Relaxed structures from a DFT study of antisite disorder in IrSi (Pnma); long-range order parameter 0.76, where 1 is ordered and 0 random

They can include metastable forms, forms that only their symmetry keeps from distorting, and reference structures, such as a clean host or a free molecule. Many lattices were held, and may come from another functional. Learned potentials proposed many of the starting structures, and made any amorphous part.

A periodic cell (100 Ir and 100 Si atoms), relaxed in PBEsol with the lattice free:
200
Lattice="-5.3051 -3.5616 12.1065 -5.4642 14.2358 -0.0751 -10.7656 -7.013 -6.0918" pbc="T T T"
Si -14.614 2.882 -5.813
Ir -10.761 -2.309 -4.785
Ir -10.998 1.105 -4.763
Ir -10.112 -6.518 -4.749
Si -13.463 8.732 -4.306
Ir -13.854 1.346 -4.164
Ir -13.631 4.59 -4.247
Ir -13.425 -2.51 -4.027
Si -11.837 6.205 -3.868
Ir -11.482 -4.442 -3.669
Si -11.946 -0.647 -3.593
Si -11.987 2.864 -3.534
Si -7.142 -1.166 -3.232
Si -15.682 4.415 -2.938
Si -10.242 8.158 -2.75
Si -10.02 1.384 -2.673
Si -9.959 4.398 -2.706
Si -9.568 -2.45 -2.649
Ir -8.66 6.376 -2.474
Si -9.811 -5.963 -2.418
Si -4.492 -2.117 -2.36
Si -15.326 1.069 -2.154
Si -13.631 5.642 -2.092
Ir -8.005 -4.351 -2.014
Ir -13.387 -4.399 -1.892
Ir -8.201 2.685 -1.813
Ir -13.563 2.929 -1.761
Ir -13.262 -0.693 -1.693
Ir -8.796 -0.305 -1.736
Ir -8.283 9.047 -1.698
Ir -11.33 6.316 -1.485
Ir -5.456 2.615 -1.385
Ir -15.864 6.272 -1.375
Ir -10.75 10.088 -1.331
Ir -10.72 -4.064 -1.248
Si -6.903 7.224 -1.247
Ir -10.845 2.931 -1.003
Ir -16.181 3.097 -0.954
Ir -6.55 -1.746 -0.926
Si -5.128 5.52 -0.868
Si -10.912 -0.847 -0.82
Si -12.34 8.325 -0.652
Si -12.307 -6.124 -0.577
Si -1.757 1.096 -0.612
Ir -7.374 4.935 -0.465
Si -12.626 -2.635 -0.429
Si -6.994 0.857 -0.449
Si -12.506 1.178 -0.425
Si -12.501 4.511 -0.276
Ir -3.222 2.802 0.02
Si -8.725 10.678 -0.04
Si -4.761 -0.614 0.09
Si -9.34 6.117 0.081
Si -8.812 -4.2 0.233
Si -14.392 -4.428 0.288
Ir -2.52 -1.183 0.331
Si -8.859 2.605 0.448
Si -14.332 2.742 0.525
Si -14.426 6.493 0.519
Si -8.636 -0.975 0.558
Ir -14.266 -0.995 0.7
Ir -5.487 11.745 0.797
Si -3.691 6.329 0.936
Ir -5.908 7.231 0.867
Ir -10.532 -5.9 1.044
Ir -10.433 8.032 1.007
Ir -10.619 -2.48 1.1
Ir -10.642 0.7 1.142
Ir -5.19 1.426 1.119
Si -16.11 4.402 1.116
Ir -16.121 -2.822 1.178
Ir -16.052 0.902 1.214
Ir -5.119 -2.672 1.344
Ir -5.364 4.384 1.279
Si -10.695 4.237 1.378
Ir -13.279 8.277 1.573
Si -8.019 8.679 1.585
Ir -13.253 -6.009 1.723
Si -19.147 4.395 1.739
Ir -7.827 -2.786 1.798
Ir -13.378 1.048 1.804
Ir -13.69 4.661 1.783
Ir -13.325 -3.042 1.884
Ir -7.948 0.894 1.858
Ir -2.623 1.026 1.908
Ir -8.303 4.335 1.981
Si -16.922 6.455 2.017
Ir -7.918 11.1 2.153
Si -6.657 13.346 2.291
Si -17.109 -0.988 2.411
Si -11.743 6.383 2.424
Ir -5.838 9.365 2.409
Si -11.685 -0.934 2.548
Si -6.254 -0.805 2.506
Si -16.987 2.642 2.521
Si -11.545 9.751 2.482
Si -11.493 -4.309 2.604
Si -11.661 2.488 2.578
Si -6.458 2.736 2.644
Si -6.49 5.981 2.724
Si -9.682 -6.003 3.39
Si -15.134 -2.726 3.423
Si -9.571 -2.573 3.404
Si -4.391 0.951 3.436
Si -9.739 7.856 3.364
Si -15.271 -6.016 3.506
Si -9.795 0.791 3.523
Si -4.321 -2.669 3.618
Si -15.329 0.829 3.556
Si -4.459 4.386 3.577
Si -13.091 -7.233 3.78
Ir -18.95 3.048 3.764
Si -15.031 4.441 3.788
Si -9.699 4.415 3.862
Ir -14.69 -8.838 4.004
Ir -13.522 -0.847 4.009
Ir -13.578 6.416 4.058
Ir -13.418 -4.603 4.241
Ir -7.921 -4.507 4.204
Ir -13.557 2.579 4.171
Ir -7.966 9.299 4.204
Ir -2.522 -0.924 4.327
Ir -8.169 2.514 4.252
Ir -7.989 -0.854 4.354
Ir -8.1 6.223 4.381
Ir -16.339 6.368 4.382
Ir -16.281 -1.107 4.721
Ir -10.863 6.254 4.73
Ir -10.684 9.655 4.747
Ir -5.278 -0.763 4.8
Ir -10.906 2.6 4.827
Ir -5.41 2.605 4.818
Ir -16.301 2.692 4.827
Ir -16.223 -4.265 4.913
Ir -10.701 -4.098 4.925
Ir -10.745 -1.021 4.859
Ir -5.317 6.102 4.967
Ir -18.236 0.863 5.129
Si -17.931 4.708 5.061
Si -6.764 -2.682 5.301
Si -12.639 -2.597 5.403
Si -12.648 4.522 5.362
Si -7.396 11.376 5.392
Si -12.517 0.782 5.491
Si -12.076 -6.053 5.628
Si -7.181 4.321 5.589
Si -12.54 7.965 5.642
Si -18.026 -2.565 5.709
Si -7.077 0.907 5.667
Si -7.05 7.83 5.777
Si -19.671 2.502 6.072
Si -14.92 -7.985 6.283
Si -14.515 -0.899 6.303
Si -8.788 -4.365 6.393
Si -14.508 2.581 6.427
Si -9.221 2.65 6.426
Ir -14.675 6.577 6.428
Si -14.285 -4.466 6.521
Si -3.621 -0.703 6.544
Si -9.051 9.444 6.483
Si -8.992 -0.726 6.648
Si -9.037 6.125 6.626
Ir -16.251 0.811 7.064
Ir -16.551 4.624 7.084
Ir -5.253 -2.593 7.215
Ir -10.81 0.846 7.22
Ir -10.951 4.605 7.175
Si -11.095 -3.18 7.326
Ir -5.308 1.053 7.333
Ir -10.7 7.799 7.272
Ir -10.627 -5.625 7.468
Ir -13.753 4.525 7.545
Ir -13.352 -6.558 7.57
Si -7.616 -2.827 7.746
Ir -13.445 -2.526 7.741
Ir -13.554 0.749 7.708
Ir -8.141 4.173 7.812
Ir -8.028 1.234 7.885
Ir -13.351 8.328 7.904
Ir -7.982 7.882 8.08
Si -12.067 2.728 8.18
Si -16.809 6.605 8.489
Si -5.939 -0.856 8.625
Si -11.835 -0.807 8.566
Si -12.113 6.211 8.632
Si -11.247 9.747 8.581
Si -6.386 2.706 8.799
Ir -8.185 -1.151 9.315
Si -9.987 -2.696 9.374
Si -9.74 0.73 9.35
Si -10.072 4.257 9.367
Ir -8.078 -3.954 9.869
Ir -9.846 7.876 9.891
Ir -8.271 5.694 10.105
Ir -8.347 2.822 10.374
Ir -12.413 7.904 10.456
Ir -10.957 10.094 10.934
Ir -6.011 -0.391 11.023
Ir -10.955 5.729 10.975
Si -7.338 1.291 11.848

A periodic cell (100 Ir and 100 Si atoms), relaxed in PBEsol with the lattice free:
200
Lattice="10.7487 3.643 5.8989 -0.0385 -14.3626 5.8601 5.4703 -7.2853 -11.9655" pbc="T T T"
Ir 5.554 -9.41 -10.865
Si 6.377 -13.588 -8.733
Si 6.502 -9.908 -8.697
Si 6.415 -6.334 -8.419
Ir 7.997 -11.816 -8.151
Ir 8.259 -8.044 -7.906
Ir 5.263 -11.533 -7.261
Ir 5.569 -15.33 -7.224
Ir 5.528 -8.289 -7.088
Ir 10.8 -4.61 -7.086
Si 9.197 -10.014 -6.921
Ir 10.899 -7.654 -6.929
Ir 5.313 -4.52 -6.927
Si 9.079 -13.698 -6.775
Si 3.586 -6.38 -6.509
Si 9.096 -6.288 -6.277
Si 7.255 -11.972 -5.949
Si 7.117 -18.967 -5.719
Si 7.606 -8.273 -5.65
Si 7.332 -15.451 -5.528
Si 7.257 -4.558 -5.542
Si 12.683 -8.214 -5.419
Si 12.552 -4.467 -5.395
Si 5.829 -9.977 -5.303
Si 5.586 -6.552 -5.275
Ir 10.843 -10.007 -5.243
Ir 10.865 -13.587 -5.128
Ir 5.484 -13.438 -4.909
Ir 5.39 -20.66 -4.767
Ir 5.474 -17.165 -4.777
Ir 10.613 -2.871 -4.654
Si 5.371 -3.192 -4.6
Ir 8.236 -13.45 -4.471
Ir 8.105 -10.283 -4.527
Ir 10.672 -5.912 -4.456
Ir 13.546 -10.181 -4.354
Ir 8.19 -20.461 -4.28
Ir 8.191 -17.412 -4.294
Ir 15.656 -8.136 -4.179
Ir 7.759 -6.43 -4.186
Ir 13.532 -6.331 -4.151
Ir 7.713 -2.672 -4.224
Ir 3.296 -6.501 -4.08
Ir 13.388 -2.585 -4.087
Ir 13.444 -13.264 -3.963
Si 4.363 -15.317 -3.86
Si 4.328 -8.794 -3.838
Si 10.13 -11.682 -3.728
Ir 9.715 -15.389 -3.556
Si 4.387 -11.698 -3.646
Si 9.971 -18.981 -3.508
Si 15.207 -4.391 -3.46
Si 4.408 -18.914 -3.417
Ir 9.696 -8.36 -3.225
Si 9.313 -4.394 -3.247
Si 3.927 -4.432 -3.006
Si 11.483 -13.775 -2.752
Si 6.499 -13.366 -2.782
Si 6.379 -10.403 -2.798
Si 13.94 -8.254 -2.682
Si 11.747 -7.096 -2.683
Si 5.455 -6.455 -2.656
Si 6.447 -17.252 -2.57
Si 11.587 -17.086 -2.573
Si 11.526 -3.064 -2.426
Si 7.655 -7.944 -2.201
Ir 6.898 -4.609 -2.197
Ir 8.194 -11.811 -2.115
Ir 2.668 -8.563 -2.115
Ir 12.038 -9.395 -1.954
Ir 8.059 -19.009 -1.861
Ir 13.323 -15.301 -1.908
Ir 13.487 -4.501 -1.855
Si 7.175 -2.312 -1.904
Ir 7.721 -15.324 -1.795
Ir 3.079 -15.209 -1.826
Ir 2.734 -11.799 -1.826
Ir 13.528 -11.656 -1.81
Ir 5.453 -8.555 -1.627
Ir 10.87 -5.279 -1.502
Ir 10.894 -11.895 -1.439
Si 9.546 -9.912 -1.434
Ir 16.037 -15.238 -1.308
Ir 2.717 -3.399 -1.273
Si 5.36 -14.73 -1.223
Ir 3.482 -6.158 -1.19
Ir 10.573 -15.379 -1.136
Si 5.127 -11.988 -1.124
Si 8.638 -5.577 -0.986
Ir 9.28 -3.058 -0.8
Si 10.815 -1.109 -0.796
Si 9.103 -13.487 -0.661
Si 14.576 -9.918 -0.688
Si 3.603 -17.122 -0.604
Si 8.97 -17.15 -0.634
Si 14.433 -13.503 -0.604
Si 14.337 -6.294 -0.648
Si 5.031 -4.417 -0.584
Si 3.586 -9.994 -0.549
Si 14.339 -16.924 -0.448
Si 4.05 -1.783 -0.282
Si 3.284 -13.476 -0.249
Ir 9.142 -7.735 -0.239
Si 7.455 -11.629 0.131
Si 12.464 -8.357 0.105
Si 1.93 -8.131 0.155
Si 6.762 -8.32 0.321
Si 12.411 -15.291 0.368
Si 12.606 -11.774 0.39
Si 12.46 -4.361 0.372
Si 7.378 -4.169 0.398
Si 7.116 -15.106 0.468
Si 7.559 -0.748 0.611
Si 1.826 -0.537 0.562
Ir 10.846 -9.976 0.724
Si 1.752 -4.558 0.735
Ir 5.476 -10.377 0.81
Si 10.773 -6.152 0.841
Si 12.862 -0.848 0.793
Ir 5.421 -13.36 0.97
Ir 10.853 -13.443 1.053
Ir 5.395 -6.493 1.05
Ir 5.549 -2.841 1.226
Ir 11.12 -2.465 1.337
Ir 11.028 0.739 1.335
Ir 13.149 -6.542 1.448
Si 7.826 -6.31 1.431
Ir 8.177 -9.849 1.49
Ir 8.178 -13.363 1.602
Ir 13.533 -9.851 1.596
Ir 2.757 -6.447 1.592
Ir 2.769 -2.54 1.579
Ir 13.534 -13.599 1.722
Ir 2.77 -9.905 1.658
Ir 3.034 -16.745 1.828
Ir 8.254 1.131 1.935
Ir 8.213 -2.597 1.957
Si 9.759 -15.246 2.11
Ir 2.806 -13.731 2.094
Si 9.967 -8.254 2.086
Si 9.934 -11.63 2.306
Si 4.523 -8.372 2.302
Si 4.395 -4.594 2.303
Si 9.869 -4.404 2.254
Si 4.763 -15.116 2.548
Si 4.349 -11.698 2.476
Si 4.735 -0.934 2.665
Si 9.866 -0.905 2.68
Si 6.647 -10.018 3.22
Si 11.822 -9.987 3.21
Si 11.794 -13.459 3.306
Si 6.492 -13.227 3.283
Si 0.896 -9.87 3.347
Si 6.082 -6.445 3.326
Ir 8.132 -7.626 3.403
Si 11.596 -6.448 3.381
Si 6.463 1.071 3.497
Si 11.955 -2.686 3.663
Si 11.317 0.919 3.738
Ir 6.234 -2.558 3.754
Si 2.237 -15.309 3.874
Ir 7.992 -4.762 3.948
Ir 8.227 -11.727 3.996
Ir 2.558 -11.545 4.035
Ir 8.583 -14.838 4.1
Ir 2.81 -8.285 4.081
Ir 13.157 -15.276 4.228
Ir 8.078 -0.891 4.231
Ir 10.657 -8.314 4.428
Ir 10.701 -4.578 4.463
Ir 10.956 -11.731 4.564
Ir 5.625 -8.458 4.556
Ir 5.22 -4.728 4.597
Ir 5.853 -14.946 4.75
Ir 5.397 -11.596 4.655
Ir 10.769 -0.982 4.989
Ir 3.556 -13.761 5.11
Ir 8.46 -9.407 5.309
Si 8.929 -2.913 5.299
Si 3.683 -9.956 5.442
Ir 8.928 1.124 5.405
Si 9.257 -13.161 5.608
Ir 8.841 -6.667 5.643
Si 7.034 -4.574 6.235
Si 7.213 -11.566 6.301
Si 12.253 -7.948 6.31
Si 12.398 -11.657 6.411
Ir 10.785 -9.862 6.717
Si 7.051 -7.996 6.657
Ir 10.829 -3.17 6.861
Ir 10.889 -5.933 6.966
Ir 5.424 -13.515 7.111
Ir 5.423 -10.008 7.063
Ir 8.035 -9.87 7.848
Ir 9.692 -7.918 8.126
Si 9.875 -11.526 8.277
Si 9.802 -4.451 8.497
Si 11.435 -9.476 9.042
Ir 7.984 -11.27 10.088
Ir 10.734 -11.293 10.504

A periodic cell (100 Ir and 100 Si atoms), relaxed in PBEsol with the lattice free:
200
Lattice="5.57 -10.4202 -6.2503 -10.8826 -10.2228 -0.0896 -5.5392 6.8105 -12.2591" pbc="T T T"
Ir -10.655 -12.959 -17.413
Ir -5.446 -9.657 -17.332
Ir -2.503 -5.784 -16.84
Ir -8.154 -9.582 -16.715
Ir -2.645 -2.818 -16.718
Si -6.339 -7.708 -16.278
Si -11.907 -11.254 -15.982
Si -6.507 -11.323 -15.976
Si -0.845 -4.372 -15.891
Si -6.537 -4.16 -15.871
Si -11.82 -7.815 -15.803
Si -9.892 -12.794 -15.183
Si -4.591 -5.84 -15.219
Si -10.207 -5.686 -15.227
Si -4.613 -9.654 -15.056
Si -9.869 -9.559 -14.962
Ir -3.247 -7.725 -14.978
Si -4.461 -2.507 -14.85
Si -4.599 0.685 -14.804
Si -8.229 -7.181 -14.576
Ir -8.186 -14.301 -14.42
Ir -8.168 -11.306 -14.282
Ir -2.706 -4.568 -14.26
Si -9.983 -2.663 -14.307
Ir -13.53 -7.965 -14.173
Ir -8.233 -4.55 -14.097
Ir -2.778 -0.86 -14.098
Ir -8.308 -0.84 -14.115
Ir -5.922 -7.692 -13.877
Si 1.218 -6.168 -13.931
Ir -5.41 -11.446 -13.751
Ir -10.921 -11.312 -13.679
Ir -10.497 -7.62 -13.66
Ir 0.122 -8.191 -13.621
Ir -5.491 -4.352 -13.641
Ir -0.021 -4.235 -13.645
Si -2.088 -9.239 -13.38
Si -12.988 -5.867 -13.354
Ir -5.43 2.562 -13.281
Ir -10.935 -4.68 -13.223
Si -12.518 -2.639 -13.171
Ir -5.506 -0.681 -12.973
Si -6.965 -9.646 -12.92
Si -1.751 -6.344 -12.878
Si -1.827 -2.719 -12.896
Si -7.171 -2.58 -12.902
Si -7.218 -15.825 -12.807
Si -7.101 -12.904 -12.787
Si -12.426 -9.514 -12.803
Si -7.086 -6.03 -12.614
Si -7.322 0.883 -12.648
Ir -3.606 -7.797 -12.32
Si -3.588 -11.438 -12.196
Si -9.08 -11.335 -12.068
Si -3.684 -4.485 -12.099
Si -9.313 -14.456 -11.957
Ir -14.798 -5.277 -11.894
Si -9.288 -0.867 -11.93
Si -9.011 -4.32 -11.839
Si -3.515 2.408 -11.822
Si -9.099 -7.99 -11.732
Si -3.504 -0.917 -11.713
Ir -9.242 2.629 -11.627
Ir -5.274 -9.951 -11.285
Si 0.73 -8.899 -11.276
Ir -5.303 -12.945 -11.157
Ir -10.739 -9.735 -11.204
Si -10.757 -6.079 -11.229
Ir 0.114 -6.435 -11.132
Ir -5.493 -2.892 -11.101
Ir -11.33 -2.619 -11.148
Ir 0.041 -2.591 -11.096
Si -5.819 3.688 -11.056
Ir -5.392 -5.931 -10.985
Si -13.885 -3.275 -10.816
Ir -2.551 -9.847 -10.732
Ir -2.66 -2.932 -10.678
Ir -8.048 -15.886 -10.566
Ir -2.592 -12.896 -10.582
Ir -8.044 -9.75 -10.627
Ir -8.291 -2.523 -10.618
Si -6.337 -0.712 -10.583
Ir -8.035 -12.919 -10.526
Ir -8.305 -6.138 -10.473
Ir -2.625 -5.947 -10.533
Ir -8.197 0.642 -10.417
Ir -2.58 0.869 -10.254
Si -6.492 -8.007 -9.979
Si -0.861 -11.338 -9.934
Si -11.461 -7.888 -9.855
Si -1.364 -7.923 -9.884
Si -13.805 -5.7 -9.85
Ir -4.168 -8.02 -9.812
Si -0.85 -4.436 -9.805
Si -6.27 -14.509 -9.658
Si -6.309 -11.279 -9.662
Si -11.798 -4.375 -9.663
Si -6.592 -4.391 -9.652
Si -0.816 -0.991 -9.529
Si -6.597 2.235 -9.433
Si -4.447 -16.387 -9.059
Si -4.349 -3.163 -9.064
Si 1.435 -9.375 -8.973
Si -9.978 -2.578 -8.96
Si -9.77 -12.929 -8.949
Si 1.036 -5.983 -8.904
Si -4.3 -12.924 -8.836
Si -3.544 -9.96 -8.573
Si -4.484 -6.061 -8.554
Si -4.248 0.522 -8.571
Si 2.978 -7.437 -8.512
Ir -5.557 -1.351 -8.459
Si -2.662 2.576 -8.474
Ir -10.196 -9.321 -8.442
Si -9.516 -6.188 -8.388
Ir -2.755 -1.571 -8.225
Ir -2.601 -14.561 -8.106
Ir -7.994 -8.052 -8.143
Ir -8.188 -0.982 -8.094
Ir -8.06 -14.607 -8.028
Ir -2.695 -4.474 -8.011
Ir -8.268 -4.233 -8.017
Ir -8.053 -11.118 -7.938
Ir 0.07 -11.154 -7.777
Ir -2.513 -7.673 -7.653
Ir -5.649 -17.926 -7.516
Ir -5.309 -14.733 -7.529
Ir -5.223 -11.122 -7.502
Ir 0.081 -4.387 -7.47
Ir -10.969 -4.189 -7.508
Ir -10.864 -11.61 -7.383
Si -0.538 -8.864 -7.428
Ir -5.55 -4.339 -7.388
Ir -5.282 -8.04 -7.317
Ir -11.35 -7.167 -7.324
Ir -1.883 0.678 -7.299
Si -1.631 -12.767 -6.93
Si -7.111 -6.21 -6.781
Si -1.753 -16.336 -6.748
Si -7.137 -12.884 -6.672
Si 3.927 -9.605 -6.717
Si -7.094 -16.218 -6.576
Ir -2.35 -10.495 -6.602
Si -7.158 -2.569 -6.646
Si -1.548 -5.875 -6.473
Si -1.699 -2.828 -6.502
Si -7.002 -9.523 -6.44
Si 1.927 -11.169 -6.091
Ir -6.01 -0.235 -6.062
Ir -3.035 2.771 -6.08
Si -9.379 -7.652 -5.951
Si -3.747 -1.095 -6.029
Si -3.741 -17.937 -5.891
Si -3.533 -14.61 -5.821
Si -9.02 -11.166 -5.653
Si -3.741 -4.373 -5.743
Si -9 -4.256 -5.701
Si 1.894 -4.321 -5.712
Ir -10.872 -9.541 -5.554
Ir 0.12 -9.811 -5.38
Si -4.33 -11.093 -5.339
Si -2.294 -7.866 -5.257
Ir 0.124 -12.621 -5.192
Ir -5.353 -13.13 -5.148
Si -4.81 -8.387 -5.1
Ir -5.344 -16.267 -4.964
Ir -10.861 -5.538 -5.018
Ir -5.441 -2.779 -5.009
Si 1.32 -7.824 -4.922
Ir -5.414 -6.058 -4.949
Ir 0.082 -2.819 -4.854
Ir 0.133 -5.693 -4.836
Ir -2.646 0.422 -4.594
Ir -2.623 -12.754 -4.491
Ir -8.308 -9.183 -4.428
Ir -8.178 -6.179 -4.437
Ir -8.056 -12.932 -4.346
Ir 2.798 -6.063 -4.324
Ir -2.703 -2.615 -4.327
Ir -2.604 -5.729 -4.203
Ir -12.034 -7.668 -4.065
Ir -3.066 -9.656 -3.977
Ir -5.89 -10.149 -3.802
Si -0.849 -0.941 -3.723
Si -6.563 -4.36 -3.595
Ir -0.711 -7.947 -3.508
Si -6.559 -7.729 -3.437
Si -0.946 -4.237 -3.274
Si -10.293 -9.061 -3.039
Si -4.473 -5.963 -2.708
Si -4.535 -2.581 -2.72
Si 1.079 -2.616 -2.609
Ir -8.277 -10.789 -2.219
Ir -2.717 -0.701 -2.029
Ir -8.406 -7.677 -1.836
Ir -2.734 -4.18 -1.72
Ir 0.028 -0.728 -1.505
Ir -5.448 -4.329 -1.302
Ir -5.568 -7.517 -1.224
Si -1.699 -2.359 -0.641
